Relaxed surfaces of Ti6AlC4 (Cmcm)

Miller indices refer to the conventional cell with roughly a = 3.1 Å, b = 10.4 Å, c = 16.5 Å. A slab's termination, or an adsorbate's site, needn't be the most stable one. Unless it was free, the lattice is the bulk crystal's, which may come from another functional.

A (001) slab (2 Al, 8 C and 12 Ti atoms), relaxed in r2SCAN with the first 8 atoms held:
22
Lattice="3.1171 0 0 1.5585 5.1905 0 0 0 29.4181" pbc="T T F"
C 3.117 0.94 11.732
Ti 3.117 4.83 12.14
Ti 3.117 1.41 13.853
Al 1.559 3.527 13.853
Ti 3.117 4.83 15.565
C 3.117 0.94 15.973
Ti 1.559 2.347 16.69
C 3.117 3.748 17.31
Ti 1.559 0.337 7.34
C 1.559 4.285 7.744
Ti 3.117 2.867 8.528
C 1.559 1.443 9.043
Ti 3.117 0.029 9.765
C 3.117 3.75 10.383
Ti 1.559 2.347 11.024
Ti 3.117 0.008 17.975
C 1.559 1.44 18.626
Ti 3.117 2.858 19.208
C 1.559 4.251 19.922
Ti 1.559 0.392 20.399
Ti 1.559 3.723 21.876
Al 3.117 1.544 22.328

A (130) slab (10 Al, 40 C and 60 Ti atoms), relaxed in r2SCAN:
110
Lattice="6.9859 0 0 0 16.4307 0 0 0 26.3686" pbc="T T F"
Al 1.113 12.323 7.238
Ti 6.157 10.514 7.651
Ti 3.796 12.323 7.71
Ti 6.157 14.132 7.651
C 4.197 10.212 7.94
C 4.197 14.434 7.94
Ti 2.136 9.547 8.334
Ti 2.136 15.099 8.334
C 0.016 8.875 8.38
C 0.016 15.771 8.38
Ti 4.876 8.236 8.747
Ti 4.876 16.41 8.747
C 2.778 0.596 8.768
C 2.778 7.619 8.768
Ti 0.654 1.181 9.089
C 5.577 1.999 9.112
C 5.577 6.216 9.112
Ti 0.654 7.035 9.089
Ti 3.578 2.36 9.407
Ti 5.941 4.108 9.423
Ti 3.578 5.856 9.407
Al 1.546 4.108 9.578
Al 6.2 12.323 9.58
Ti 1.814 12.323 9.875
Ti 4.162 10.667 10.027
Ti 4.162 13.98 10.027
C 2.113 10.219 10.277
C 2.113 14.427 10.277
Ti 0.024 9.532 10.513
Ti 0.024 15.114 10.513
C 4.927 8.876 10.712
C 4.927 15.77 10.712
Ti 2.824 8.233 10.929
Ti 2.824 16.413 10.929
C 0.688 0.643 11.069
C 0.688 7.572 11.069
Ti 5.578 1.278 11.306
Ti 5.578 6.937 11.306
C 3.508 1.99 11.458
C 3.508 6.225 11.458
Ti 1.513 2.414 11.739
Ti 3.888 4.108 11.685
Ti 1.513 5.801 11.739
Al 6.47 4.108 12.001
Al 4.052 12.323 12.098
Ti 6.66 12.323 12.241
Ti 2.035 10.635 12.306
Ti 2.035 14.011 12.306
C 0.023 10.22 12.585
C 0.023 14.426 12.585
Ti 4.929 9.503 12.804
Ti 4.929 15.143 12.804
C 2.837 8.871 13.002
C 2.837 15.775 13.002
Ti 0.727 0 13.184
Ti 0.727 8.215 13.184
C 5.603 0.656 13.366
C 5.603 7.559 13.366
Ti 3.511 1.288 13.564
Ti 3.511 6.927 13.564
C 1.431 2.004 13.784
C 1.431 6.211 13.784
Ti 6.405 2.42 14.063
Ti 1.78 4.108 14.127
Ti 6.405 5.796 14.063
Al 4.388 4.108 14.271
Al 1.97 12.323 14.367
Ti 6.927 10.629 14.629
Ti 6.927 14.017 14.629
Ti 4.552 12.323 14.683
C 4.932 10.206 14.911
C 4.932 14.44 14.911
Ti 2.862 9.494 15.062
Ti 2.862 15.153 15.062
C 0.766 8.858 15.3
C 0.766 15.788 15.3
Ti 5.616 0.018 15.44
Ti 5.616 8.198 15.44
C 3.513 0.661 15.656
C 3.513 7.555 15.656
Ti 1.43 1.316 15.855
Ti 1.43 6.899 15.855
C 6.327 2.004 16.091
C 6.327 6.211 16.091
Ti 4.279 2.451 16.341
Ti 4.279 5.764 16.341
Ti 6.626 4.108 16.494
Al 2.24 4.108 16.788
Al 6.895 12.323 16.791
Ti 2.499 12.323 16.946
Ti 4.863 10.575 16.962
Ti 4.863 14.071 16.962
Ti 0.8 9.396 17.279
C 2.863 10.214 17.256
C 2.863 14.432 17.256
Ti 0.8 15.25 17.279
Ti 3.564 0.021 17.622
Ti 3.564 8.195 17.622
C 5.662 8.811 17.601
C 5.662 15.835 17.601
C 1.439 0.659 17.989
Ti 6.304 1.332 18.035
Ti 6.304 6.883 18.035
C 1.439 7.556 17.989
C 4.244 1.996 18.429
C 4.244 6.219 18.429
Ti 2.283 2.299 18.718
Ti 4.645 4.108 18.658
Ti 2.283 5.917 18.718
Al 0.341 4.108 19.131
